Relaxed surfaces of TaNb2 (I4/mmm)

Miller indices refer to the conventional cell with roughly a = 3.3 Å, c = 10.0 Å. A slab's termination, or an adsorbate's site, needn't be the most stable one. Unless it was free, the lattice is the bulk crystal's, which may come from another functional.

A (103) slab (14 Nb and 7 Ta atoms), relaxed in r2SCAN:
21
Lattice="3.3007 0 0 -1.6504 7.007 0 0 0 28.9353" pbc="T T F"
Nb -0.001 2.315 7.527
Nb 1.649 0.008 7.563
Ta 1.649 4.627 7.606
Ta 1.649 2.324 9.793
Nb -0.002 4.666 9.813
Nb 1.65 6.994 9.779
Ta 1.65 0.006 12.131
Nb -0.001 2.341 12.148
Nb 1.65 4.664 12.129
Nb 0 0.025 14.476
Nb 1.65 2.338 14.46
Ta 0 4.685 14.468
Nb 1.651 0.021 16.787
Ta 0 2.356 16.804
Nb 1.651 4.706 16.806
Ta 0.001 0.039 19.142
Nb 0.002 4.704 19.122
Nb 1.651 2.376 19.156
Ta 1.652 4.743 21.33
Nb 1.652 0.048 21.408
Nb 0.002 2.354 21.373

A (110) slab (14 Nb and 7 Ta atoms), relaxed in r2SCAN:
21
Lattice="4.6679 0 0 -2.334 4.9583 0 0 0 28.9038" pbc="T T F"
Nb 2.334 1.683 7.521
Nb 0 3.275 7.521
Ta 0 0 7.626
Ta 2.334 0 9.772
Nb 0 1.677 9.79
Nb 2.334 3.282 9.79
Ta 0 0 12.119
Nb 2.334 1.665 12.127
Nb 0 3.293 12.127
Ta 2.334 0 14.452
Nb 0 1.663 14.452
Nb 2.334 3.295 14.452
Ta 0 0 16.785
Nb 2.334 1.665 16.776
Nb 0 3.293 16.776
Ta 2.334 0 19.131
Nb 0 1.677 19.114
Nb 2.334 3.282 19.114
Ta 0 0 21.278
Nb 2.334 1.683 21.383
Nb 0 3.275 21.383

A (001) slab (6 Nb and 3 Ta atoms), relaxed in r2SCAN:
9
Lattice="3.3007 0 0 0 3.3007 0 0 0 28.1524" pbc="T T F"
Nb 0 0 7.615
Ta 1.65 1.65 9.091
Nb 0 0 10.738
Nb 1.65 1.65 12.435
Ta 0 0 14.076
Nb 1.65 1.65 15.717
Nb 0 0 17.414
Ta 1.65 1.65 19.061
Nb 0 0 20.537

A (105) slab (18 Nb and 9 Ta atoms), relaxed in r2SCAN:
27
Lattice="3.3007 0 0 -1.6504 9.6269 0 0 0 29.6595" pbc="T T F"
Nb -0.001 1.772 7.724
Ta 1.649 3.927 8.187
Nb 0 6.202 8.643
Nb 1.65 8.399 9.105
Ta 1.649 1.11 9.738
Nb -0.001 3.394 10.356
Nb 1.649 5.689 10.86
Ta -0.002 7.922 11.38
Nb -0.001 0.546 12.009
Nb 1.649 2.829 12.59
Ta -0.002 5.124 13.138
Nb 1.649 7.385 13.689
Nb 0 9.617 14.24
Ta 0 2.278 14.83
Nb 1.651 4.567 15.419
Nb 0.001 6.798 15.971
Ta 1.653 9.06 16.522
Nb 1.651 1.727 17.07
Nb 0.001 4.01 17.65
Ta 1.653 6.261 18.279
Nb 0.002 8.494 18.799
Nb 0.001 1.163 19.303
Ta 1.652 3.447 19.922
Nb 0.001 5.784 20.554
Nb 1.65 7.982 21.016
Ta 1.652 0.63 21.472
Nb 0.001 2.785 21.935

A (101) slab (10 Nb and 5 Ta atoms), relaxed in r2SCAN:
15
Lattice="3.3007 0 0 -1.6504 5.2257 0 0 0 29.5055" pbc="T T F"
Nb 1.65 1.151 7.658
Ta 1.65 4.276 8.499
Nb 0 2.096 9.502
Nb 1.65 0.02 10.545
Ta 1.65 3.14 11.631
Nb 0 1.028 12.665
Nb 0 4.2 13.711
Ta 1.65 2.098 14.753
Nb 1.65 5.223 15.794
Nb 0 3.169 16.84
Ta 1.65 1.057 17.874
Nb 1.65 4.177 18.96
Nb 0 2.101 20.004
Ta 0 5.146 21.006
Nb 1.65 3.046 21.847

A (102) slab (20 Nb and 10 Ta atoms), relaxed in r2SCAN:
30
Lattice="3.3007 0 0 0 11.9129 0 0 0 28.1633" pbc="T T F"
Nb 0 5.387 7.711
Ta 1.65 3.184 8.073
Nb 0 0.919 8.454
Nb 1.65 10.636 8.836
Ta 0 8.371 9.269
Nb 1.65 5.988 9.696
Nb 0 3.693 10.251
Ta 1.65 1.364 10.698
Nb 0 10.985 11.096
Nb 1.65 8.746 11.519
Ta 0 6.469 12.002
Nb 1.65 4.157 12.493
Nb 0 1.852 12.963
Ta 1.65 11.438 13.412
Nb 0 9.144 13.842
Nb 1.65 6.92 14.322
Ta 0 4.627 14.751
Nb 1.65 2.299 15.2
Nb 0 11.907 15.671
Ta 1.65 9.596 16.161
Nb 0 7.319 16.644
Nb 1.65 5.079 17.067
Ta 0 2.787 17.465
Nb 1.65 0.458 17.912
Nb 0 10.076 18.468
Ta 1.65 7.693 18.894
Nb 0 5.428 19.328
Nb 1.65 3.232 19.709
Ta 0 0.968 20.091
Nb 1.65 10.677 20.452
